Relaxed structures: Fd-3m La2Zr2O7(110) on P42/ncm AuI(001)

2 cells of La2Zr2O7(110) on 9 of AuI(001), with [1-12] along [100]; the film is strained by +3.1% and −2.8% in the plane and +0.2% along its normal. The learned potential PET-MAD placed the film on the substrate, for up to three pairs of terminations. DFT then relaxed up to 6 Å on each side of the interface, with the rest of the substrate held and the rest of the film rigid, and the same atoms of each slab alone.

The interface (54 Au, 54 I, 40 La, 140 O and 40 Zr atoms), relaxed in r2SCAN+rVV10:
328
Lattice="-12.8331 0 0 -4.2777 -12.8331 0 0 0 53.76" pbc="T T F"
I -12.833 -10.69 6.737
I -8.555 -10.69 6.737
I -4.277 -10.69 6.737
I -12.833 -6.413 6.737
I -8.555 -6.413 6.737
I -4.277 -6.413 6.737
I -12.833 -2.135 6.737
I -8.555 -2.135 6.737
I -4.277 -2.135 6.737
Au -16.045 -11.761 8.902
Au -11.767 -11.761 8.902
Au -7.489 -11.761 8.902
Au -13.899 -9.623 8.903
Au -9.621 -9.623 8.903
Au -5.343 -9.623 8.903
Au -11.767 -7.484 8.902
Au -7.489 -7.484 8.902
Au -3.212 -7.484 8.902
Au -13.899 -5.345 8.903
Au -9.621 -5.345 8.903
Au -5.343 -5.345 8.903
Au -11.767 -3.206 8.902
Au -7.489 -3.206 8.902
Au -3.212 -3.206 8.902
Au -9.621 -1.068 8.903
Au -5.343 -1.068 8.903
Au -1.066 -1.068 8.903
I -14.972 -8.555 11.063
I -10.694 -8.555 11.063
I -6.416 -8.555 11.063
I -10.694 -4.278 11.063
I -6.417 -4.278 11.063
I -2.139 -4.278 11.063
I -10.694 0 11.063
I -6.417 0 11.063
I -2.139 0 11.063
I -12.833 -10.694 13.77
I -8.555 -10.694 13.77
I -4.278 -10.694 13.77
I -12.833 -6.417 13.77
I -8.555 -6.417 13.77
I -4.278 -6.417 13.77
I -12.833 -2.139 13.77
I -8.555 -2.139 13.77
I -4.278 -2.139 13.77
Au -13.902 -11.764 15.916
Au -9.625 -11.764 15.916
Au -5.347 -11.764 15.916
Au -11.764 -9.625 15.916
Au -7.486 -9.625 15.916
Au -3.208 -9.625 15.916
Au -13.902 -7.486 15.916
Au -9.625 -7.486 15.916
Au -5.347 -7.486 15.916
Au -11.764 -5.347 15.916
Au -7.486 -5.347 15.916
Au -3.208 -5.347 15.916
Au -9.625 -3.208 15.916
Au -5.347 -3.208 15.916
Au -1.069 -3.208 15.916
Au -11.764 -1.069 15.916
Au -7.486 -1.069 15.916
Au -3.208 -1.069 15.916
I -14.972 -8.555 18.062
I -10.694 -8.555 18.062
I -6.416 -8.555 18.062
I -10.694 -4.278 18.062
I -6.417 -4.278 18.062
I -2.139 -4.278 18.062
I -10.694 0 18.062
I -6.417 0 18.062
I -2.139 0 18.062
I -4.206 -10.711 20.632
I -8.505 -6.471 20.652
I -8.602 -10.727 20.753
I -4.201 -6.385 20.801
I -12.975 -1.984 20.826
I -12.806 -10.716 20.934
I -8.668 -2.173 20.891
I -4.349 -2.123 20.875
I -12.798 -6.356 21.114
Au -5.37 -9.589 22.698
Au -7.384 -7.639 22.734
Au -7.516 -11.776 22.911
Au -16.107 -11.605 22.928
Au -9.471 -5.547 22.903
Au -5.312 -5.316 22.942
Au -9.564 -9.731 22.998
Au -13.88 -9.571 23.041
Au -3.16 -7.422 22.986
Au -7.525 -3.302 22.96
Au -11.945 -3.025 22.993
Au -9.714 -1.085 23.039
Au -1.182 -0.883 22.996
Au -11.774 -11.843 23.074
Au -11.598 -7.649 23.061
Au -14.06 -5.162 23.09
Au -3.288 -3.107 23.085
Au -5.433 -1.11 23.053
I -10.924 -4.561 24.848
I -6.197 -8.497 24.96
I -15.039 -12.648 25.077
I -6.547 -4.465 25.097
I -6.571 -12.714 25.204
I -10.574 -8.781 25.247
I -14.912 -8.42 25.167
I -6.509 -0.131 25.249
I -2.227 -4.075 25.304
O -3.959 -10.912 27.505
O -8.235 -4.74 27.589
O -10.215 -1.95 27.609
O -5.95 -8.275 27.694
La -8.294 -7.383 27.795
La -12.56 -1.24 27.77
Zr -5.841 -10.403 27.869
Zr -10.104 -4.013 27.891
O -7.979 -10.091 28.047
O -12.229 -3.679 28.096
O -6.13 -12.533 28.226
O -10.486 -6.133 28.174
O -1.358 -2.224 29.317
La -15.625 -10.556 29.547
O -9.745 -8.489 29.452
O -13.315 -11.269 29.644
La -4.915 -7.276 29.602
O -7.245 -6.583 29.636
La -7.028 -4.121 29.642
La -9.215 -0.886 29.568
O -11.582 -0.256 29.555
O -8.781 -12.546 29.654
Zr -9.075 -10.49 29.691
O -5.326 -10.029 29.721
O -2.87 -8.254 29.696
O -13.095 -6.153 29.655
O -4.72 -4.813 29.656
Zr -13.396 -4.123 29.727
O -9.579 -3.586 29.731
O -7.153 -1.809 29.686
Zr -11.319 -7.129 29.756
Zr -2.755 -0.717 29.75
O -10.475 -11.045 31.128
O -12.248 -8.436 31.098
O -3.698 -1.994 31.139
O -7.96 -9.936 31.22
O -1.905 -4.646 31.194
O -12.252 -3.497 31.206
O -6.146 -12.658 31.283
O -10.464 -6.208 31.28
Zr -12.478 -10.586 31.423
La -14.577 -7.364 31.444
Zr -3.908 -4.15 31.444
La -6.016 -0.889 31.42
Zr -5.957 -10.466 31.63
La -8.075 -7.245 31.632
Zr -10.245 -4.038 31.633
La -12.332 -0.787 31.651
O -12.609 -12.641 31.924
O -4.037 -11.095 31.879
O -14.386 -9.996 31.909
O -5.836 -8.42 31.912
O -4.058 -6.22 31.927
O -8.33 -4.67 31.89
O -5.837 -3.588 31.897
O -10.123 -1.99 31.909
O -15.271 -12.633 33.461
O -6.701 -11.039 33.463
Zr -15.636 -10.526 33.464
La -9.221 -10.527 33.464
O -11.739 -10.018 33.464
O -3.168 -8.421 33.467
O -9.204 -8.153 33.465
La -11.36 -7.318 33.464
Zr -4.943 -7.319 33.463
O -13.515 -6.484 33.464
O -6.716 -6.216 33.461
O -10.979 -4.623 33.463
La -13.498 -4.111 33.464
Zr -7.08 -4.109 33.464
O -3.184 -3.602 33.464
O -7.445 -2.005 33.467
O -0.648 -1.736 33.465
Zr -9.221 -0.903 33.463
La -2.804 -0.902 33.464
O -4.959 -0.067 33.464
O -12.617 -12.641 35.048
O -5.821 -8.413 35.049
O -4.062 -6.224 35.048
O -10.099 -1.996 35.049
O -4.04 -11.066 35.055
O -14.4 -9.99 35.056
O -8.318 -4.65 35.055
O -5.844 -3.573 35.056
Zr -12.428 -10.527 35.374
Zr -6.011 -10.527 35.374
La -14.57 -7.319 35.375
La -8.151 -7.317 35.374
Zr -10.289 -4.11 35.374
Zr -3.873 -4.11 35.374
La -12.428 -0.9 35.374
La -6.014 -0.902 35.375
O -6.2 -12.642 35.701
O -10.458 -11.059 35.697
O -7.983 -9.992 35.694
O -12.239 -8.41 35.699
O -10.478 -6.225 35.701
O -1.903 -4.643 35.697
O -12.26 -3.576 35.694
O -3.684 -1.993 35.699
O -8.855 -12.633 37.283
O -13.118 -11.039 37.285
La -15.637 -10.527 37.285
Zr -9.219 -10.526 37.286
O -5.322 -10.018 37.286
O -9.584 -8.421 37.288
O -2.787 -8.153 37.287
Zr -11.36 -7.319 37.284
La -4.943 -7.318 37.285
O -7.098 -6.484 37.286
O -13.133 -6.216 37.283
O -4.562 -4.623 37.285
Zr -13.497 -4.109 37.286
La -7.082 -4.111 37.285
O -9.6 -3.602 37.286
O -1.029 -2.005 37.288
O -7.065 -1.736 37.287
La -9.221 -0.902 37.285
Zr -2.805 -0.903 37.284
O -11.376 -0.067 37.286
O -6.201 -12.641 38.87
O -10.457 -11.066 38.876
O -7.983 -9.99 38.878
O -12.238 -8.413 38.871
O -10.479 -6.224 38.87
O -1.901 -4.65 38.876
O -12.261 -3.573 38.878
O -3.682 -1.996 38.871
Zr -12.428 -10.527 39.196
Zr -6.012 -10.527 39.196
La -14.567 -7.317 39.196
La -8.153 -7.319 39.196
Zr -10.29 -4.11 39.196
Zr -3.872 -4.11 39.196
La -12.431 -0.902 39.196
La -6.012 -0.9 39.196
O -12.617 -12.642 39.523
O -4.042 -11.059 39.518
O -14.399 -9.992 39.516
O -5.823 -8.41 39.52
O -4.061 -6.225 39.523
O -8.319 -4.643 39.518
O -5.844 -3.576 39.516
O -10.1 -1.993 39.52
O -15.271 -12.633 41.105
O -6.701 -11.039 41.107
Zr -15.636 -10.526 41.108
La -9.221 -10.527 41.107
O -11.739 -10.018 41.108
O -3.168 -8.421 41.11
O -9.204 -8.153 41.108
La -11.36 -7.318 41.107
Zr -4.943 -7.319 41.106
O -13.515 -6.484 41.108
O -6.716 -6.216 41.105
O -10.979 -4.623 41.107
La -13.498 -4.111 41.107
Zr -7.08 -4.109 41.108
O -3.184 -3.602 41.108
O -7.445 -2.005 41.11
O -0.648 -1.736 41.108
Zr -9.221 -0.903 41.106
La -2.804 -0.902 41.107
O -4.959 -0.067 41.108
O -12.604 -12.628 42.619
O -4.049 -6.211 42.619
O -4.043 -11.101 42.686
O -14.397 -10.006 42.671
O -5.833 -8.409 42.667
O -8.321 -4.685 42.686
O -5.842 -3.59 42.671
O -10.111 -1.993 42.667
Zr -5.953 -10.457 42.929
La -8.059 -7.234 42.926
Zr -10.231 -4.04 42.929
La -12.336 -0.817 42.926
Zr -12.479 -10.588 43.137
La -14.584 -7.306 43.149
Zr -3.923 -4.171 43.137
La -6.029 -0.89 43.149
O -6.172 -12.63 43.272
O -7.956 -9.925 43.332
O -10.45 -6.213 43.272
O -12.234 -3.508 43.332
O -10.477 -11.025 43.427
O -1.922 -4.608 43.427
O -12.258 -8.427 43.456
O -3.703 -2.01 43.456
O -5.318 -10.028 44.846
Zr -11.322 -7.123 44.793
O -9.596 -3.611 44.846
Zr -2.766 -0.707 44.793
O -8.799 -12.535 44.866
O -13.312 -11.265 44.916
Zr -9.07 -10.479 44.854
O -2.892 -8.259 44.853
O -13.076 -6.118 44.866
O -4.757 -4.848 44.916
Zr -13.348 -4.062 44.854
O -7.17 -1.842 44.853
La -15.586 -10.552 44.955
La -4.94 -7.326 45.041
O -7.273 -6.627 44.968
La -7.031 -4.136 44.955
La -9.217 -0.909 45.041
O -11.55 -0.21 44.968
O -9.757 -8.497 45.123
O -1.202 -2.081 45.123
O -6.231 -12.588 46.41
O -10.509 -6.172 46.41
O -7.954 -10.152 46.503
O -12.231 -3.736 46.503
Zr -5.879 -10.405 46.679
Zr -10.157 -3.988 46.679
La -8.375 -7.286 46.784
La -12.653 -0.869 46.784
O -4.006 -11.228 47.019
O -5.877 -8.374 46.978
O -8.283 -4.812 47.019
O -10.154 -1.958 46.978

The strained slab of Fd-3m La2Zr2O7(110) alone (40 La, 140 O and 40 Zr atoms), relaxed in r2SCAN+rVV10:
220
Lattice="-12.8331 0 0 -4.2777 -12.8331 0 0 0 33.6" pbc="T T F"
O -4.021 -11.222 7.075
O -5.925 -8.364 7.114
O -8.297 -4.806 7.075
O -10.202 -1.949 7.113
La -8.345 -7.285 7.303
La -12.624 -0.866 7.302
Zr -5.887 -10.393 7.401
Zr -10.163 -3.978 7.4
O -7.968 -10.155 7.582
O -12.245 -3.744 7.582
O -6.24 -12.588 7.665
O -10.517 -6.175 7.665
O -9.722 -8.472 8.985
O -1.168 -2.056 8.981
La -15.598 -10.55 9.129
La -4.93 -7.31 9.059
O -7.246 -6.601 9.124
La -7.043 -4.134 9.128
La -9.208 -0.893 9.058
O -11.525 -0.184 9.123
O -8.8 -12.532 9.227
O -13.307 -11.261 9.166
Zr -9.082 -10.477 9.231
O -5.327 -10.021 9.232
O -2.876 -8.249 9.203
O -13.077 -6.116 9.228
O -4.751 -4.843 9.165
Zr -13.36 -4.06 9.231
O -9.604 -3.606 9.232
O -7.154 -1.832 9.202
Zr -11.325 -7.121 9.284
Zr -2.771 -0.704 9.284
O -12.256 -8.435 10.614
O -3.7 -2.018 10.614
O -10.478 -11.021 10.665
O -1.922 -4.604 10.665
O -6.171 -12.631 10.806
O -7.961 -9.921 10.752
O -10.449 -6.214 10.806
O -12.239 -3.502 10.752
Zr -12.478 -10.584 10.949
La -14.585 -7.32 10.944
Zr -3.922 -4.167 10.949
La -6.03 -0.904 10.944
La -8.078 -7.256 11.14
La -12.355 -0.84 11.14
Zr -5.958 -10.459 11.155
Zr -10.236 -4.043 11.155
O -12.601 -12.641 11.444
O -4.042 -11.089 11.389
O -14.4 -9.998 11.41
O -5.837 -8.412 11.418
O -4.046 -6.224 11.444
O -8.32 -4.672 11.389
O -5.844 -3.581 11.41
O -10.115 -1.995 11.418
O -15.276 -12.633 12.976
O -6.706 -11.039 12.978
Zr -15.64 -10.526 12.979
La -9.225 -10.528 12.978
O -11.744 -10.018 12.979
O -3.172 -8.421 12.981
O -9.209 -8.153 12.979
La -11.365 -7.319 12.978
Zr -4.948 -7.32 12.977
O -13.519 -6.484 12.979
O -6.721 -6.216 12.976
O -10.984 -4.623 12.978
La -13.503 -4.111 12.978
Zr -7.085 -4.11 12.979
O -3.188 -3.602 12.979
O -7.45 -2.005 12.981
O -0.653 -1.737 12.979
Zr -9.226 -0.903 12.977
La -2.809 -0.902 12.978
O -4.964 -0.067 12.979
O -12.622 -12.641 14.562
O -4.045 -11.066 14.569
O -14.404 -9.99 14.57
O -5.826 -8.413 14.563
O -4.067 -6.225 14.562
O -8.323 -4.65 14.569
O -5.849 -3.573 14.57
O -10.103 -1.996 14.563
Zr -12.433 -10.527 14.889
Zr -6.016 -10.527 14.889
La -14.575 -7.319 14.889
La -8.155 -7.317 14.888
Zr -10.294 -4.11 14.889
Zr -3.878 -4.11 14.889
La -12.433 -0.901 14.888
La -6.019 -0.903 14.889
O -6.205 -12.642 15.215
O -10.463 -11.059 15.211
O -7.987 -9.992 15.209
O -12.244 -8.41 15.213
O -10.483 -6.226 15.215
O -1.907 -4.643 15.211
O -12.265 -3.576 15.209
O -3.689 -1.994 15.213
O -8.86 -12.633 16.798
O -13.122 -11.039 16.799
La -15.642 -10.528 16.8
Zr -9.224 -10.526 16.8
O -5.327 -10.018 16.8
O -9.589 -8.421 16.803
O -2.792 -8.153 16.801
Zr -11.365 -7.32 16.799
La -4.948 -7.319 16.8
O -7.103 -6.484 16.8
O -13.137 -6.216 16.798
O -4.567 -4.623 16.799
Zr -13.502 -4.11 16.8
La -7.086 -4.111 16.8
O -9.605 -3.602 16.8
O -1.033 -2.005 16.803
O -7.07 -1.737 16.801
La -9.226 -0.902 16.8
Zr -2.809 -0.903 16.799
O -11.381 -0.067 16.8
O -6.206 -12.641 18.384
O -10.461 -11.066 18.391
O -7.988 -9.99 18.392
O -12.242 -8.413 18.385
O -10.483 -6.225 18.384
O -1.906 -4.65 18.391
O -12.266 -3.573 18.392
O -3.687 -1.996 18.385
Zr -12.433 -10.527 18.711
Zr -6.017 -10.527 18.711
La -14.572 -7.317 18.71
La -8.158 -7.319 18.711
Zr -10.294 -4.11 18.711
Zr -3.877 -4.11 18.711
La -12.436 -0.903 18.711
La -6.017 -0.901 18.71
O -12.622 -12.642 19.037
O -4.046 -11.059 19.033
O -14.404 -9.992 19.03
O -5.827 -8.41 19.035
O -4.066 -6.226 19.037
O -8.324 -4.643 19.033
O -5.849 -3.576 19.03
O -10.105 -1.994 19.035
O -15.276 -12.633 20.619
O -6.706 -11.039 20.621
Zr -15.64 -10.526 20.622
La -9.225 -10.528 20.621
O -11.744 -10.018 20.622
O -3.172 -8.421 20.624
O -9.209 -8.153 20.623
La -11.365 -7.319 20.622
Zr -4.948 -7.32 20.621
O -13.519 -6.484 20.622
O -6.721 -6.216 20.619
O -10.984 -4.623 20.621
La -13.503 -4.111 20.621
Zr -7.085 -4.11 20.622
O -3.188 -3.602 20.622
O -7.45 -2.005 20.624
O -0.653 -1.737 20.623
Zr -9.226 -0.903 20.621
La -2.809 -0.902 20.622
O -4.964 -0.067 20.622
O -12.609 -12.628 22.134
O -4.053 -6.212 22.134
O -4.048 -11.102 22.2
O -14.402 -10.006 22.186
O -5.838 -8.409 22.182
O -8.325 -4.685 22.2
O -5.846 -3.59 22.186
O -10.116 -1.993 22.182
Zr -5.958 -10.457 22.444
La -8.064 -7.234 22.441
Zr -10.236 -4.04 22.444
La -12.341 -0.817 22.441
Zr -12.483 -10.588 22.651
La -14.589 -7.306 22.663
Zr -3.928 -4.172 22.651
La -6.034 -0.89 22.663
O -6.177 -12.63 22.786
O -7.961 -9.925 22.847
O -10.455 -6.213 22.786
O -12.238 -3.508 22.847
O -10.482 -11.025 22.941
O -1.927 -4.608 22.941
O -12.263 -8.427 22.97
O -3.708 -2.01 22.97
Zr -11.326 -7.123 24.307
Zr -2.771 -0.707 24.307
O -8.804 -12.535 24.38
O -13.317 -11.265 24.43
Zr -9.075 -10.479 24.369
O -5.323 -10.028 24.36
O -2.897 -8.259 24.368
O -13.081 -6.118 24.38
O -4.761 -4.849 24.43
Zr -13.352 -4.063 24.369
O -9.601 -3.612 24.36
O -7.175 -1.843 24.368
La -15.591 -10.552 24.47
O -7.277 -6.627 24.482
La -7.036 -4.136 24.47
O -11.555 -0.21 24.482
O -9.762 -8.497 24.637
La -4.944 -7.326 24.556
O -1.207 -2.081 24.637
La -9.222 -0.909 24.556
O -6.236 -12.588 25.925
O -10.514 -6.172 25.925
O -7.958 -10.153 26.017
O -12.236 -3.736 26.017
Zr -5.884 -10.405 26.194
Zr -10.162 -3.988 26.194
La -8.38 -7.286 26.298
La -12.657 -0.869 26.298
O -4.011 -11.229 26.533
O -5.881 -8.375 26.492
O -8.288 -4.812 26.533
O -10.159 -1.958 26.492
